Relaxed point defects in SiGe (F-43m)

Each is one defect in a periodic cell, named by the atoms that it adds and removes. Nearby atoms may have rearranged, and its site needn't be the most stable one. Unless it was free, the lattice is the bulk crystal's, which may come from another functional.

One Ge vacancy (Ge26Si27, charge -4), loosely relaxed in r2SCAN:
53
Lattice="-8.3177 0 8.3177 0 8.3177 8.3177 -8.3177 8.3177 0" pbc="T T T"
Si -5.517 2.767 2.792
Si -11.041 8.286 2.802
Si -8.252 5.559 2.885
Ge -6.778 7.159 3.999
Ge -4.149 4.22 4.161
Ge -9.654 9.701 4.195
Si -2.772 2.786 5.544
Si -5.627 5.587 5.502
Si -8.279 8.234 5.549
Si -8.303 2.727 5.602
Si -13.824 8.286 5.592
Ge -4.141 6.931 6.875
Ge -6.923 9.701 6.925
Ge -9.685 12.495 6.943
Ge -6.845 4.087 6.977
Ge -9.67 6.888 6.957
Ge -12.433 9.699 6.983
Si -11.029 2.728 8.323
Si -8.287 5.46 8.339
Si -2.761 5.575 8.33
Si -5.525 8.29 8.311
Si -8.28 11.101 8.343
Si -13.738 5.566 8.387
Si -11.073 8.233 8.354
Si -16.463 8.4 8.487
Si -13.897 10.944 8.452
Ge -6.904 6.896 9.721
Ge -9.696 9.702 9.703
Ge -4.128 9.678 9.722
Ge -12.429 12.426 9.704
Ge -6.894 12.519 9.733
Ge -9.618 15.236 9.732
Ge -9.651 4.087 9.78
Ge -12.618 7.164 9.864
Si -14.903 9.413 10.053
Si -11.118 5.585 11.007
Si -8.31 8.292 11.102
Si -16.5 10.945 11.052
Si -13.835 13.798 11.112
Si -11.136 10.975 11.153
Ge -12.789 9.426 12.146
Ge -9.742 6.931 12.488
Ge -6.902 9.678 12.502
Ge -15.241 12.425 12.518
Ge -9.688 12.399 12.463
Ge -12.443 15.207 12.504
Si -11.172 8.415 13.767
Si -13.787 10.975 13.805
Si -11.057 13.782 13.891
Si -16.61 13.893 13.872
Ge -9.659 9.587 15.288
Ge -12.487 12.403 15.261
Ge -15.212 15.237 15.335

One Ge vacancy (Ge26Si27, charge +2), loosely relaxed in r2SCAN:
53
Lattice="-8.3177 0 8.3177 0 8.3177 8.3177 -8.3177 8.3177 0" pbc="T T T"
Si -2.763 5.538 2.804
Si -5.347 8.145 2.971
Ge -4.167 4.145 4.143
Ge -9.692 9.671 4.139
Ge -6.988 6.917 4.167
Si -2.77 2.799 5.539
Si -5.509 5.543 5.541
Si -0.028 5.543 5.54
Si -11.093 5.555 5.537
Si -2.764 8.297 5.545
Si -8.322 8.326 5.563
Si -5.552 11.098 5.564
Ge -6.959 4.168 6.919
Ge -9.712 6.936 6.921
Ge -4.164 6.946 6.932
Ge -12.488 9.674 6.934
Ge -6.925 9.704 6.934
Ge -9.691 12.464 6.936
Si -0.142 8.215 8.159
Si -5.527 2.827 8.272
Si -2.776 5.54 8.276
Si -8.321 5.569 8.304
Si -11.07 8.328 8.311
Si -5.551 8.318 8.32
Si -8.314 11.075 8.318
Si -2.795 11.1 8.315
Si -5.554 13.837 8.319
Ge -9.701 4.164 9.669
Ge -12.462 6.916 9.65
Ge -6.932 6.933 9.698
Ge -9.697 9.702 9.707
Ge -4.161 9.704 9.691
Ge -12.484 12.476 9.723
Ge -6.93 12.459 9.698
Ge -9.707 15.247 9.736
Si -8.348 2.824 11.106
Si -5.543 5.564 11.087
Si -8.309 8.318 11.08
Si -2.791 8.323 11.082
Si -11.069 11.096 11.077
Si -5.546 11.076 11.077
Si -8.313 13.837 11.07
Ge -9.693 6.943 12.468
Ge -6.935 9.708 12.463
Ge -12.446 9.759 12.504
Ge -15.223 12.477 12.467
Ge -9.714 12.495 12.47
Ge -12.471 15.252 12.47
Si -5.541 8.324 13.831
Si -8.316 11.103 13.827
Ge -9.725 9.763 15.218
Ge -12.471 12.493 15.238
Ge -15.198 15.247 15.236

One Ge vacancy (Ge26Si27, charge -2), loosely relaxed in r2SCAN:
53
Lattice="-8.3177 0 8.3177 0 8.3177 8.3177 -8.3177 8.3177 0" pbc="T T T"
Si -5.518 2.758 2.793
Si -8.275 5.533 2.812
Si -11.044 8.296 2.793
Ge -6.774 6.941 4.078
Ge -4.118 4.143 4.19
Ge -9.64 9.702 4.16
Si -8.235 8.302 5.517
Si -8.31 2.733 5.595
Si -11.061 5.506 5.563
Si -5.53 5.524 5.571
Si -13.833 8.295 5.585
Si -11.052 11.065 5.571
Ge -4.106 6.943 6.901
Ge -6.891 9.705 6.927
Ge -9.681 12.489 6.947
Ge -6.891 4.096 6.981
Ge -9.672 6.89 6.956
Ge -12.464 9.707 6.984
Si -11.032 2.734 8.317
Si -13.813 5.527 8.34
Si -8.283 5.506 8.35
Si -5.513 8.292 8.317
Si -8.306 11.07 8.324
Si -11.061 13.889 8.338
Si -11.115 8.301 8.388
Si -13.898 11.009 8.433
Si -16.478 8.429 8.463
Ge -9.654 4.099 9.742
Ge -6.897 6.916 9.731
Ge -9.705 9.701 9.736
Ge -4.126 9.684 9.718
Ge -12.43 12.445 9.713
Ge -6.917 12.456 9.708
Ge -9.622 15.263 9.714
Ge -12.584 6.959 9.841
Si -14.954 9.505 9.978
Si -16.509 11.005 11.047
Si -11.076 5.54 11.092
Si -8.31 8.294 11.114
Si -13.834 13.822 11.113
Si -11.146 11.007 11.161
Ge -12.809 9.413 12.149
Ge -9.73 6.945 12.517
Ge -6.908 9.682 12.504
Ge -15.233 12.444 12.516
Ge -9.696 12.409 12.489
Ge -12.449 15.23 12.496
Si -11.177 8.436 13.769
Si -13.781 11.011 13.802
Si -16.612 13.889 13.88
Ge -12.455 12.41 15.248
Ge -9.669 9.593 15.275
Ge -15.234 15.258 15.318

One Ge vacancy (Ge26Si27, charge -3, atomic moments summing to 0.6 μB), loosely relaxed in r2SCAN:
53
Lattice="-8.3177 0 8.3177 0 8.3177 8.3177 -8.3177 8.3177 0" pbc="T T T"
Si -5.518 2.756 2.793
Si -8.266 5.54 2.847
Si -11.042 8.291 2.8
Ge -6.778 7.034 4.05
Ge -4.134 4.174 4.176
Ge -9.647 9.705 4.178
Si -5.57 5.548 5.543
Si -8.257 8.272 5.536
Si -8.309 2.728 5.596
Si -13.826 8.29 5.59
Si -11.068 11.085 5.563
Ge -4.121 6.94 6.888
Ge -6.905 9.707 6.927
Ge -9.679 12.495 6.949
Ge -6.871 4.093 6.976
Ge -9.673 6.892 6.955
Ge -12.448 9.704 6.985
Si -11.032 2.728 8.316
Si -8.286 5.484 8.341
Si -5.52 8.29 8.314
Si -8.292 11.084 8.336
Si -11.068 13.895 8.335
Si -13.774 5.541 8.365
Si -11.092 8.269 8.373
Si -13.894 10.986 8.438
Si -16.473 8.417 8.473
Ge -6.901 6.905 9.725
Ge -9.7 9.705 9.724
Ge -4.125 9.679 9.719
Ge -12.426 12.44 9.709
Ge -6.904 12.485 9.722
Ge -9.617 15.252 9.725
Ge -9.654 4.094 9.755
Ge -12.585 7.043 9.857
Si -14.945 9.487 10.001
Si -11.087 5.551 11.057
Si -8.309 8.291 11.108
Si -16.51 10.986 11.053
Si -13.833 13.811 11.113
Si -11.147 10.987 11.157
Ge -12.816 9.417 12.131
Ge -9.735 6.94 12.505
Ge -6.905 9.678 12.505
Ge -15.236 12.44 12.521
Ge -9.694 12.403 12.474
Ge -12.444 15.219 12.502
Si -11.181 8.43 13.761
Si -13.786 10.99 13.799
Si -11.059 13.8 13.885
Si -16.609 13.895 13.88
Ge -9.668 9.589 15.277
Ge -12.471 12.405 15.251
Ge -15.218 15.25 15.332

One Ge vacancy (Ge26Si27, charge +1, atomic moments summing to 0.4 μB), relaxed in r2SCAN:
53
Lattice="-8.3177 0 8.3177 0 8.3177 8.3177 -8.3177 8.3177 0" pbc="T T T"
Si -0.037 2.792 2.796
Ge -4.166 4.164 4.145
Ge -6.942 6.948 4.133
Ge -9.702 9.659 4.156
Si -2.772 2.805 5.539
Si -5.537 5.559 5.531
Si -0.01 5.559 5.548
Si -8.312 8.304 5.555
Si -5.537 11.078 5.552
Ge -6.947 4.144 6.921
Ge -9.701 6.917 6.926
Ge -4.157 6.935 6.923
Ge -12.474 9.658 6.924
Ge -6.927 9.699 6.932
Ge -9.693 12.477 6.937
Si -8.301 0.061 8.319
Si -5.522 2.788 8.269
Si -8.315 5.537 8.313
Si -2.763 5.56 8.299
Si -11.074 8.304 8.316
Si -5.545 8.307 8.317
Si -8.311 11.082 8.318
Si -2.782 11.081 8.306
Si -5.545 13.86 8.315
Ge -9.704 4.142 9.681
Ge -6.93 6.92 9.699
Ge -12.497 6.951 9.684
Ge -9.698 9.699 9.7
Ge -4.16 9.701 9.697
Ge -12.482 12.449 9.715
Ge -6.928 12.477 9.698
Ge -9.675 15.273 9.716
Si -11.099 5.56 11.093
Si -8.313 8.308 11.083
Si -2.786 8.305 11.083
Si -13.868 8.357 11.083
Si -11.08 11.077 11.09
Si -5.547 11.083 11.081
Si -13.864 13.851 11.083
Si -8.312 13.859 11.083
Ge -9.704 6.935 12.473
Ge -12.477 9.705 12.47
Ge -6.93 9.7 12.467
Ge -15.231 12.453 12.47
Ge -9.701 12.476 12.463
Ge -12.474 15.229 12.468
Si -5.543 8.302 13.838
Si -8.322 11.082 13.843
Si -11.088 8.32 13.858
Si -11.087 13.848 13.857
Ge -9.7 9.71 15.244
Ge -12.478 12.478 15.246
Ge -15.23 15.271 15.267

One Ge vacancy (Ge26Si27, charge -1, atomic moments summing to 0.5 μB), loosely relaxed in r2SCAN:
53
Lattice="-8.3177 0 8.3177 0 8.3177 8.3177 -8.3177 8.3177 0" pbc="T T T"
Si -5.514 5.521 0.007
Si -5.516 2.759 2.794
Si -8.298 5.526 2.794
Si -2.727 5.522 2.798
Si -11.052 8.299 2.794
Ge -4.123 4.144 4.187
Ge -6.887 6.871 4.188
Ge -9.657 9.701 4.167
Si -8.305 2.739 5.586
Si -5.51 5.518 5.591
Si -13.832 8.298 5.575
Si -8.269 8.314 5.55
Si -11.053 11.075 5.573
Ge -4.109 6.949 6.921
Ge -6.896 9.706 6.943
Ge -6.896 4.091 6.985
Ge -9.675 6.871 6.955
Ge -12.46 9.703 6.967
Ge -9.677 12.489 6.952
Si -11.04 2.738 8.321
Si -5.517 8.297 8.328
Si -8.3 11.079 8.332
Si -11.059 13.884 8.337
Si -8.277 5.505 8.351
Si -11.082 8.312 8.358
Si -16.494 8.413 8.449
Si -13.874 11.01 8.423
Ge -9.642 4.09 9.732
Ge -12.454 6.874 9.738
Ge -6.897 6.916 9.732
Ge -9.689 9.701 9.732
Ge -4.126 9.689 9.72
Ge -12.433 12.455 9.71
Ge -6.91 12.461 9.718
Ge -9.637 15.268 9.713
Si -15.002 9.557 9.935
Si -8.301 8.296 11.112
Si -16.519 11.007 11.073
Si -11.14 11.011 11.132
Si -13.834 13.824 11.111
Ge -12.76 9.478 12.193
Ge -9.71 6.947 12.518
Ge -6.907 9.688 12.501
Ge -9.708 12.404 12.496
Ge -15.235 12.457 12.513
Ge -12.453 15.233 12.49
Si -11.168 8.41 13.778
Si -13.812 11.015 13.807
Si -11.073 13.824 13.873
Si -16.61 13.885 13.887
Ge -12.45 12.404 15.239
Ge -9.674 9.622 15.269
Ge -15.23 15.266 15.306

One Si vacancy (Ge27Si26, charge -4), loosely relaxed in r2SCAN:
53
Lattice="-8.3177 0 8.3177 0 8.3177 8.3177 -8.3177 8.3177 0" pbc="T T T"
Ge -6.95 6.955 4.097
Ge -9.729 9.725 4.138
Ge -4.168 4.199 4.151
Si -5.562 5.593 5.536
Si -8.332 8.32 5.526
Si -2.763 2.814 5.551
Ge -6.918 4.14 6.907
Ge -9.707 6.92 6.927
Ge -4.125 6.946 6.932
Ge -12.487 9.726 6.908
Ge -6.932 9.708 6.925
Ge -9.696 12.542 6.944
Si -8.321 5.509 8.317
Si -11.104 8.318 8.307
Si -5.538 8.315 8.325
Si -13.93 11.008 8.347
Si -8.322 11.103 8.315
Si -11.063 13.907 8.396
Ge -15.557 9.457 9.384
Ge -9.588 15.496 9.533
Ge -9.729 4.14 9.722
Ge -6.933 6.919 9.708
Ge -12.528 6.952 9.69
Ge -9.708 9.707 9.709
Ge -4.157 9.726 9.722
Ge -12.495 12.435 9.671
Ge -6.954 12.554 9.68
Si -13.962 8.416 10.986
Si -16.6 11.008 11.02
Si -8.421 13.93 11.025
Si -11.093 5.592 11.083
Si -8.311 8.316 11.108
Si -11.107 11.076 11.118
Si -5.573 11.133 11.069
Si -13.865 13.817 11.095
Si -11.09 16.587 11.076
Ge -9.701 6.947 12.525
Ge -12.468 9.624 12.486
Ge -6.916 9.729 12.492
Ge -15.29 12.439 12.467
Ge -9.65 12.438 12.496
Ge -12.476 15.233 12.482
Si -13.838 11.075 13.845
Si -11.088 13.81 13.862
Si -16.553 13.915 13.91
Si -13.874 16.589 13.874
Si -10.982 8.405 13.979
Si -8.364 10.983 13.952
Ge -12.452 12.433 15.298
Ge -15.406 15.501 15.391
Ge -9.35 9.382 15.622
Si -13.914 13.922 16.537
Si -11.01 10.982 16.601

One Si vacancy (Ge27Si26, charge -2), loosely relaxed in r2SCAN:
53
Lattice="-8.3177 0 8.3177 0 8.3177 8.3177 -8.3177 8.3177 0" pbc="T T T"
Si -2.731 0.014 2.724
Si -5.544 2.779 2.774
Ge -6.918 6.967 4.108
Ge -9.694 9.731 4.132
Ge -4.166 4.192 4.153
Si -2.789 2.776 5.531
Si -5.555 5.59 5.54
Si -8.319 8.321 5.525
Si -5.597 0.013 5.588
Si -11.086 5.533 5.553
Ge -6.92 4.15 6.916
Ge -9.702 6.941 6.936
Ge -4.121 6.965 6.903
Ge -12.506 9.729 6.943
Ge -6.929 9.71 6.925
Ge -9.72 12.484 6.916
Si -8.32 5.528 8.318
Si -2.769 5.565 8.328
Si -11.112 8.321 8.319
Si -5.53 8.318 8.313
Si -8.323 11.1 8.314
Si -13.938 11.046 8.368
Ge -15.558 9.474 9.406
Ge -9.603 15.298 9.596
Ge -9.721 4.15 9.717
Ge -6.938 6.941 9.7
Ge -12.531 6.969 9.719
Ge -9.712 9.709 9.709
Ge -4.138 9.73 9.687
Ge -12.495 12.447 9.696
Ge -6.929 12.491 9.709
Si -13.966 8.451 10.99
Si -16.584 11.05 11.019
Si -5.55 5.538 11.086
Si -11.099 5.59 11.081
Si -8.324 8.319 11.108
Si -11.111 11.082 11.116
Si -8.345 13.879 11.083
Ge -9.735 6.964 12.514
Ge -12.475 9.631 12.481
Ge -6.949 9.733 12.499
Ge -15.259 12.447 12.46
Ge -9.688 12.44 12.505
Ge -12.476 15.239 12.48
Si -13.839 11.083 13.845
Si -8.309 5.561 13.861
Si -10.988 8.445 13.965
Si -8.373 11.032 13.95
Ge -12.452 12.442 15.269
Ge -15.374 15.301 15.343
Ge -9.371 9.43 15.574
Si -11.003 11.029 16.583
Si -13.881 13.886 16.61

One Si vacancy (Ge27Si26, charge -3, atomic moments summing to 0.6 μB), loosely relaxed in r2SCAN:
53
Lattice="-8.3177 0 8.3177 0 8.3177 8.3177 -8.3177 8.3177 0" pbc="T T T"
Ge -6.932 6.962 4.097
Ge -9.706 9.73 4.132
Ge -4.169 4.198 4.151
Si -2.779 2.789 5.537
Si -5.562 5.592 5.539
Si -8.324 8.317 5.524
Ge -6.918 4.143 6.911
Ge -9.705 6.93 6.932
Ge -4.12 6.955 6.914
Ge -12.501 9.73 6.93
Ge -6.931 9.708 6.926
Ge -9.712 12.511 6.924
Si -8.319 5.516 8.317
Si -11.111 8.317 8.314
Si -5.53 8.315 8.319
Si -8.324 11.104 8.314
Si -13.934 11.03 8.365
Si -11.076 13.89 8.359
Ge -15.552 9.479 9.4
Ge -9.595 15.386 9.562
Ge -9.725 4.144 9.72
Ge -6.936 6.93 9.704
Ge -12.535 6.961 9.708
Ge -9.71 9.708 9.709
Ge -4.142 9.731 9.702
Ge -12.492 12.444 9.682
Ge -6.942 12.525 9.696
Si -13.965 8.441 10.987
Si -16.587 11.031 11.018
Si -11.094 5.593 11.081
Si -8.319 8.315 11.112
Si -11.109 11.078 11.118
Si -5.56 11.112 11.079
Si -13.864 13.836 11.092
Si -8.385 13.9 11.058
Si -11.066 16.619 11.057
Ge -9.723 6.957 12.526
Ge -12.472 9.628 12.484
Ge -6.935 9.733 12.499
Ge -15.275 12.444 12.464
Ge -9.67 12.438 12.502
Ge -12.474 15.241 12.481
Si -13.839 11.079 13.845
Si -11.089 13.828 13.866
Si -16.591 13.892 13.883
Si -13.895 16.62 13.89
Si -10.986 8.432 13.974
Si -8.372 11.007 13.953
Ge -12.453 12.436 15.285
Ge -15.386 15.388 15.364
Ge -9.361 9.415 15.597
Si -11.003 11.006 16.588
Si -13.894 13.899 16.575

One Si vacancy (Ge27Si26, charge -1, atomic moments summing to 0.5 μB), relaxed in r2SCAN:
53
Lattice="-8.3177 0 8.3177 0 8.3177 8.3177 -8.3177 8.3177 0" pbc="T T T"
Si -2.766 0.033 2.756
Si -5.547 2.785 2.771
Si -8.321 5.553 2.787
Ge -6.915 6.967 4.13
Ge -4.166 4.189 4.153
Ge -9.701 9.73 4.15
Si -2.784 2.789 5.538
Si -5.552 5.579 5.542
Si -8.322 8.322 5.534
Si -5.566 0.034 5.553
Si -11.083 5.535 5.555
Ge -6.928 4.155 6.912
Ge -9.7 6.939 6.938
Ge -4.138 6.972 6.901
Ge -12.489 9.728 6.938
Ge -6.932 9.712 6.927
Ge -9.713 12.491 6.923
Si -5.618 2.727 8.337
Si -8.321 5.528 8.318
Si -13.857 5.559 8.318
Si -2.786 5.566 8.307
Si -11.104 8.322 8.317
Si -5.539 8.321 8.315
Si -8.323 11.102 8.314
Ge -15.498 9.507 9.465
Ge -9.724 4.154 9.711
Ge -6.942 6.94 9.696
Ge -12.509 6.969 9.723
Ge -9.71 9.712 9.705
Ge -4.152 9.733 9.686
Ge -12.504 12.442 9.702
Ge -6.933 12.491 9.704
Ge -9.696 15.237 9.706
Si -8.297 2.729 11.023
Si -13.941 8.425 11.016
Si -5.557 5.539 11.08
Si -11.096 5.579 11.085
Si -8.322 8.322 11.099
Si -11.103 11.088 11.106
Ge -9.736 6.971 12.498
Ge -12.474 9.665 12.482
Ge -6.95 9.735 12.484
Ge -15.253 12.442 12.452
Ge -9.696 12.439 12.507
Ge -12.478 15.223 12.478
Si -8.329 5.562 13.845
Si -8.363 11.034 13.94
Si -13.849 11.089 13.852
Si -11.004 8.432 13.951
Ge -12.447 12.44 15.26
Ge -15.259 15.238 15.25
Ge -9.422 9.473 15.524
Si -11.012 11.031 16.594

One interstitial Ge atom (Ge28Si27, charge -2), loosely relaxed in r2SCAN:
55
Lattice="-8.3177 0 8.3177 0 8.3177 8.3177 -8.3177 8.3177 0" pbc="T T T"
Si -2.909 5.646 2.785
Si -0.724 3.394 3.498
Ge -4.148 4.154 4.134
Ge -6.891 6.921 4.121
Ge -9.648 9.534 4.102
Si -2.634 2.772 5.398
Si -5.511 5.52 5.489
Si -11.071 5.562 5.528
Si -8.285 8.228 5.549
Si -0.033 5.643 5.643
Si -5.545 11.07 5.561
Ge -12.341 9.701 6.785
Ge -6.871 4.127 6.869
Ge -4.141 6.919 6.905
Ge -6.919 9.669 6.916
Ge -9.681 12.472 6.901
Ge -9.609 6.829 6.993
Si -13.728 11.007 8.162
Si -13.87 5.572 8.302
Si -11.06 8.285 8.259
Si -5.543 8.274 8.307
Si -8.307 11.068 8.293
Si -2.81 11.067 8.304
Si -11.038 13.835 8.27
Si -8.234 5.346 8.404
Ge -15.128 9.648 9.542
Ge -12.441 12.449 9.623
Ge -9.675 15.234 9.645
Ge -9.928 4.265 9.696
Ge -6.923 6.912 9.698
Ge -12.518 7.016 9.676
Ge -9.697 9.684 9.677
Ge -4.154 9.664 9.682
Ge -6.917 12.467 9.678
Ge -7.239 3.582 10.033
Si -13.907 13.71 11.023
Si -11.086 16.554 11.045
Si -8.307 8.298 11.064
Si -13.874 8.353 11.067
Si -11.068 11.088 11.052
Si -5.529 11.067 11.067
Si -8.304 13.855 11.064
Ge -12.486 9.746 12.443
Ge -12.511 15.178 12.392
Ge -9.72 6.955 12.465
Ge -6.916 9.679 12.451
Ge -9.692 12.484 12.451
Ge -15.229 12.606 12.674
Si -11.1 8.352 13.846
Si -8.296 11.078 13.819
Si -13.818 16.608 13.825
Ge -9.698 9.747 15.231
Ge -12.483 12.513 15.238
Ge -15.247 15.33 15.263
Si -8.329 8.343 16.612

One interstitial Ge atom (Ge28Si27, charge +1, atomic moments summing to 0.4 μB), relaxed in r2SCAN:
55
Lattice="-8.3177 0 8.3177 0 8.3177 8.3177 -8.3177 8.3177 0" pbc="T T T"
Si -2.754 2.741 0.033
Si -5.562 5.558 0.045
Si -0.032 2.742 2.759
Si -5.539 2.762 2.781
Si -2.774 5.544 2.776
Si -8.272 5.557 2.757
Si -5.56 8.311 2.76
Ge -4.159 4.164 4.16
Ge -6.92 6.942 4.167
Ge -9.717 9.696 4.16
Si -2.781 2.763 5.54
Si -5.543 5.544 5.546
Si -8.316 8.32 5.534
Si -8.286 2.741 5.564
Si -11.029 5.551 5.607
Si -0.045 5.557 5.568
Si -2.757 8.31 5.563
Si -5.609 11.066 5.61
Ge -6.93 4.172 6.932
Ge -4.166 6.942 6.924
Ge -12.478 9.695 6.922
Ge -9.719 12.474 6.92
Ge -9.672 6.979 6.962
Ge -6.988 9.677 6.984
Si -5.562 2.742 8.289
Si -8.317 5.538 8.321
Si -2.754 5.556 8.278
Si -11.102 8.32 8.321
Si -5.537 8.317 8.317
Si -8.319 11.113 8.318
Si -8.317 16.623 8.32
Ge -12.479 12.489 9.602
Ge -9.706 4.172 9.708
Ge -12.469 6.943 9.717
Ge -6.956 6.969 9.686
Ge -15.258 9.706 9.699
Ge -9.653 9.677 9.651
Ge -4.161 9.693 9.717
Ge -6.918 12.474 9.718
Ge -9.694 15.235 9.698
Si -5.599 5.545 11.04
Si -11.028 11.066 11.029
Si -8.322 8.318 11.102
Si -11.072 16.621 11.076
Ge -9.715 6.943 12.471
Ge -12.475 9.653 12.48
Ge -6.92 9.694 12.477
Ge -15.356 12.488 12.48
Ge -12.474 12.466 12.483
Ge -9.601 12.488 12.48
Ge -12.475 15.296 12.48
Si -13.879 16.621 13.882
Ge -9.695 9.705 15.26
Ge -15.257 15.236 15.26
Ge -12.472 12.489 15.354

One interstitial Ge atom (Ge28Si27, charge -1, atomic moments summing to 0.4 μB), loosely relaxed in r2SCAN:
55
Lattice="-8.3177 0 8.3177 0 8.3177 8.3177 -8.3177 8.3177 0" pbc="T T T"
Si -2.838 5.598 2.77
Si -0.804 3.457 3.577
Ge -4.145 4.153 4.144
Ge -6.898 6.91 4.133
Ge -9.675 9.57 4.117
Si -11.008 11.067 5.449
Si -5.524 5.513 5.511
Si -11.068 5.561 5.518
Si -8.283 8.265 5.529
Si -5.526 11.056 5.541
Si -0.012 5.588 5.576
Ge -12.39 9.697 6.828
Ge -6.885 4.121 6.898
Ge -9.641 6.895 6.943
Ge -4.143 6.911 6.907
Ge -6.92 9.682 6.911
Ge -9.694 12.464 6.897
Si -13.771 11.004 8.212
Si -8.263 5.466 8.331
Si -13.86 5.566 8.295
Si -11.066 8.3 8.273
Si -5.532 8.294 8.298
Si -8.304 11.081 8.29
Si -2.784 11.058 8.288
Si -11.062 13.825 8.282
Ge -9.852 4.24 9.638
Ge -15.153 9.603 9.584
Ge -12.459 12.44 9.641
Ge -6.918 6.936 9.69
Ge -12.485 6.978 9.683
Ge -9.69 9.693 9.672
Ge -4.15 9.684 9.683
Ge -6.911 12.473 9.675
Ge -9.689 15.223 9.654
Ge -7.315 3.547 10.071
Si -13.858 13.804 11.036
Si -11.078 16.585 11.04
Si -13.855 8.314 11.077
Si -8.305 8.316 11.066
Si -11.07 11.083 11.057
Si -5.529 11.081 11.069
Si -8.303 13.853 11.063
Ge -12.466 9.711 12.444
Ge -12.478 15.227 12.41
Ge -9.701 6.945 12.455
Ge -6.913 9.692 12.452
Ge -9.692 12.477 12.454
Ge -15.176 12.566 12.599
Si -11.085 8.319 13.842
Si -8.299 11.079 13.832
Si -13.83 16.618 13.826
Ge -9.688 9.71 15.225
Ge -12.468 12.502 15.226
Ge -15.249 15.291 15.231
Si -8.322 8.305 16.606

One interstitial Ge atom (Ge65Si64, charge +2), relaxed in r2SCAN:
129
Lattice="-11.0902 0 11.0902 0 11.0902 11.0902 -11.0902 11.0902 0" pbc="T T T"
Si -0.007 0.001 0.009
Si -2.762 2.757 0.01
Si -5.517 5.514 0.031
Si -8.342 8.339 0.032
Si -2.762 0.001 2.764
Si -5.537 2.768 2.774
Si -0.007 2.756 2.764
Si -8.315 5.544 2.78
Si -2.772 5.532 2.774
Si -11.089 8.318 2.775
Si -5.546 8.313 2.781
Si -8.323 11.084 2.774
Ge -4.161 4.159 4.162
Ge -6.93 6.93 4.163
Ge -9.7 9.697 4.162
Ge -12.476 12.472 4.162
Si -5.518 0.024 5.519
Si -8.317 2.777 5.547
Si -2.773 2.768 5.539
Si -11.083 5.544 5.549
Si -5.545 5.542 5.546
Si -0.029 5.513 5.518
Si -13.833 8.338 5.521
Si -8.315 8.311 5.547
Si -2.78 8.314 5.547
Si -11.087 11.084 5.54
Si -5.547 11.08 5.548
Si -8.342 13.828 5.52
Ge -6.931 4.161 6.931
Ge -9.699 6.93 6.932
Ge -4.163 6.93 6.93
Ge -12.464 9.706 6.937
Ge -6.931 9.698 6.931
Ge -15.246 12.489 6.937
Ge -9.708 12.463 6.937
Ge -12.49 15.243 6.935
Si -8.344 0.025 8.345
Si -11.089 2.768 8.325
Si -5.547 2.777 8.317
Si -13.834 5.513 8.345
Si -8.316 5.541 8.316
Si -2.779 5.544 8.315
Si -11.083 8.313 8.317
Si -5.546 8.312 8.316
Si -0.029 8.338 8.342
Si -13.843 11.108 8.306
Si -8.315 11.081 8.316
Si -2.772 11.084 8.324
Si -11.104 13.847 8.306
Si -5.517 13.829 8.344
Si -16.563 8.389 8.392
Si -8.38 16.572 8.38
Ge -9.7 4.159 9.7
Ge -12.464 6.936 9.709
Ge -6.932 6.93 9.699
Ge -9.703 9.703 9.703
Ge -4.161 9.698 9.7
Ge -18.016 12.488 9.707
Ge -12.475 12.481 9.712
Ge -6.935 12.464 9.709
Ge -15.251 15.252 9.703
Ge -12.489 18.017 9.706
Ge -15.183 9.781 9.771
Ge -9.773 15.19 9.771
Si -8.324 2.769 11.089
Si -11.089 5.533 11.09
Si -5.548 5.544 11.083
Si -13.848 8.301 11.106
Si -8.316 8.313 11.083
Si -2.773 8.318 11.088
Si -16.647 11.109 11.112
Si -11.087 11.087 11.086
Si -5.537 11.085 11.089
Si -8.304 13.848 11.103
Si -13.866 13.866 11.087
Si -11.108 16.644 11.108
Ge -12.475 4.156 12.477
Ge -15.244 6.936 12.492
Ge -9.708 6.937 12.464
Ge -18.015 9.706 12.49
Ge -12.477 9.713 12.476
Ge -6.937 9.707 12.464
Ge -20.791 12.472 12.475
Ge -15.24 12.483 12.481
Ge -9.712 12.481 12.474
Ge -4.159 12.473 12.479
Ge -18.017 15.244 12.463
Ge -12.479 15.241 12.478
Ge -6.935 15.243 12.49
Ge -15.245 18.015 12.463
Ge -9.707 18.016 12.49
Ge -12.475 20.787 12.476
Si -8.344 5.514 13.834
Si -11.107 8.301 13.847
Si -5.519 8.338 13.833
Si -8.304 11.108 13.843
Si -13.848 16.643 13.848
Si -13.867 11.086 13.867
Si -16.647 13.849 13.851
Si -11.087 13.866 13.866
Ge -12.49 6.936 15.246
Ge -9.772 9.779 15.183
Ge -18.016 12.462 15.245
Ge -12.481 12.483 15.24
Ge -6.937 12.488 15.247
Ge -20.805 15.234 15.239
Ge -15.187 15.193 15.186
Ge -18.025 18.022 15.159
Ge -12.464 18.015 15.247
Ge -15.238 20.8 15.239
Ge -15.251 9.704 15.251
Ge -9.703 15.252 15.251
Si -8.392 8.389 16.561
Si -11.111 11.109 16.647
Si -13.851 13.849 16.648
Si -16.577 16.576 16.577
Ge -12.488 9.706 18.016
Ge -15.243 12.462 18.016
Ge -9.707 12.488 18.016
Ge -18.021 15.157 18.023
Ge -12.463 15.243 18.017
Ge -20.885 18.021 18.018
Ge -18.025 18.029 18.029
Ge -15.159 18.022 18.027
Ge -18.022 20.884 18.022
Ge -12.475 12.472 20.793
Ge -15.237 15.234 20.807
Ge -20.804 20.8 20.805
Ge -18.018 18.022 20.888
